Relaxed structures: Pa-3 PdSb2(100) on Fm-3m ThGe(100)

2 cells of PdSb2(100) on 5 of ThGe(100), with [01-1] along [01-3]; the film is strained by +4.6% and +4.6% in the plane and −4.1% along its normal. The learned potential PET-MAD placed the film on the substrate, for up to three pairs of terminations. DFT then relaxed up to 6 Å on each side of the interface, with the rest of the substrate held and the rest of the film rigid, and the same atoms of each slab alone.

The interface (20 Ge, 16 Pd, 32 Sb and 20 Th atoms), relaxed in r2SCAN+rVV10:
88
Lattice="4.2951 8.5902 0 -8.5902 4.2951 0 0 0 35.84" pbc="T T F"
Ge -8.583 4.295 7.097
Ge -4.288 4.295 7.097
Ge 0.007 4.295 7.097
Ge -4.288 8.59 7.097
Ge 0.007 8.59 7.097
Th -2.142 2.148 7.266
Th -6.438 6.444 7.266
Th -2.142 6.444 7.266
Th 2.153 6.444 7.266
Th -2.142 10.739 7.266
Th 0.002 0.004 10.216
Ge -2.15 2.153 10.198
Th -4.293 4.299 10.216
Th 0.002 4.299 10.216
Ge -6.445 6.448 10.198
Ge -2.15 6.448 10.198
Ge 2.146 6.448 10.198
Th -4.293 8.595 10.216
Th 0.002 8.595 10.216
Ge -2.149 10.743 10.198
Th -2.157 2.152 13.211
Ge -8.581 4.304 13.196
Ge -4.299 4.317 13.182
Ge 0.001 4.301 13.22
Th 2.152 6.445 13.229
Th -6.441 6.465 13.24
Th -2.138 6.461 13.193
Th -2.145 10.747 13.201
Ge -4.297 8.594 13.284
Ge 0.009 8.584 13.271
Ge -2.164 2.181 16.121
Th -4.294 4.357 16.135
Ge -2.173 6.508 16.134
Ge -2.134 10.721 16.11
Th -0.033 0.073 16.164
Th -0.018 4.284 16.213
Ge 2.131 6.475 16.227
Ge -6.457 6.395 16.355
Th -4.32 8.641 16.369
Th 0.018 8.636 16.371
Sb -2.084 5.16 18.528
Sb -0.714 11.074 18.517
Pd -2.275 2.426 18.667
Sb -4.122 11.299 18.747
Pd -6.534 4.695 18.784
Sb 1.798 4.797 18.763
Pd 0.006 6.742 19.02
Pd -4.26 8.753 19.38
Sb 0.33 2.314 19.521
Sb 2.065 8.417 19.602
Sb -4.508 6.172 19.674
Sb -1.648 8.694 19.719
Sb -3.498 2.936 21.33
Sb -0.833 5.455 21.517
Sb -2.988 11.933 21.473
Sb -5.804 9.446 21.692
Pd 0.804 3.379 22.129
Pd -3.483 5.581 22.133
Pd -1.267 9.885 22.122
Pd 2.953 7.804 22.162
Sb -1.294 1.829 22.789
Sb -6.13 5.628 22.781
Sb 0.312 7.784 22.802
Sb -3.397 8.242 22.789
Sb 1.461 4.588 24.541
Sb -2.265 5.043 24.537
Sb -0.686 11.03 24.541
Sb -4.413 11.485 24.537
Pd -2.312 2.443 25.207
Pd -6.575 4.494 25.207
Pd -0.133 6.642 25.207
Pd -4.459 8.886 25.207
Sb 0.331 2.224 25.92
Sb -4.592 6.256 25.916
Sb 1.851 8.404 25.916
Sb -1.816 8.666 25.92
Sb -2.801 3.191 27.743
Sb -6.517 3.593 27.739
Sb -0.074 5.741 27.739
Sb -4.949 9.634 27.743
Pd 1.583 3.662 28.01
Pd -2.726 5.848 28.006
Pd 3.717 7.995 28.006
Pd -0.565 10.104 28.01
Sb -0.356 1.976 28.794
Sb -5.286 6.031 28.787
Sb 1.157 8.179 28.787
Sb -2.504 8.419 28.794

The strained slab of Pa-3 PdSb2(100) alone (16 Pd and 32 Sb atoms), relaxed in r2SCAN+rVV10:
48
Lattice="4.2951 8.5902 0 -8.5902 4.2951 0 0 0 24" pbc="T T F"
Sb -4.31 2.803 6.904
Sb 2.133 4.951 6.904
Sb -1.506 5.132 6.903
Sb -3.654 11.575 6.903
Pd -1.751 2.57 7.693
Pd -6.042 4.707 7.693
Pd 0.4 6.854 7.693
Pd -3.898 9.013 7.693
Sb 0.9 2.507 7.914
Sb -3.96 6.347 7.913
Sb 2.483 8.495 7.913
Sb -1.248 8.95 7.914
Sb -3.563 2.979 9.78
Sb -0.804 5.441 9.778
Sb -5.71 9.421 9.78
Sb -2.951 11.884 9.778
Pd 0.898 3.384 10.461
Pd -3.435 5.645 10.46
Pd 3.007 7.793 10.46
Pd -1.25 9.827 10.461
Sb -1.231 1.812 11.092
Sb -6.082 5.626 11.091
Sb 0.361 7.774 11.091
Sb -3.379 8.255 11.092
Sb 1.417 4.562 12.855
Sb -2.309 5.017 12.851
Sb -0.731 11.004 12.855
Sb -4.457 11.459 12.851
Pd -2.356 2.417 13.521
Pd -6.62 4.468 13.521
Pd -0.177 6.615 13.521
Pd -4.504 8.86 13.521
Sb 0.287 2.198 14.235
Sb -4.636 6.23 14.23
Sb 1.807 8.377 14.23
Sb -1.861 8.64 14.235
Sb -2.846 3.165 16.057
Sb -6.561 3.567 16.054
Sb -0.118 5.715 16.054
Sb -4.993 9.608 16.057
Pd 1.539 3.636 16.324
Pd -2.77 5.822 16.32
Pd 3.673 7.969 16.32
Pd -0.609 10.078 16.324
Sb -0.401 1.95 17.109
Sb -5.33 6.005 17.101
Sb 1.113 8.152 17.101
Sb -2.548 8.393 17.109
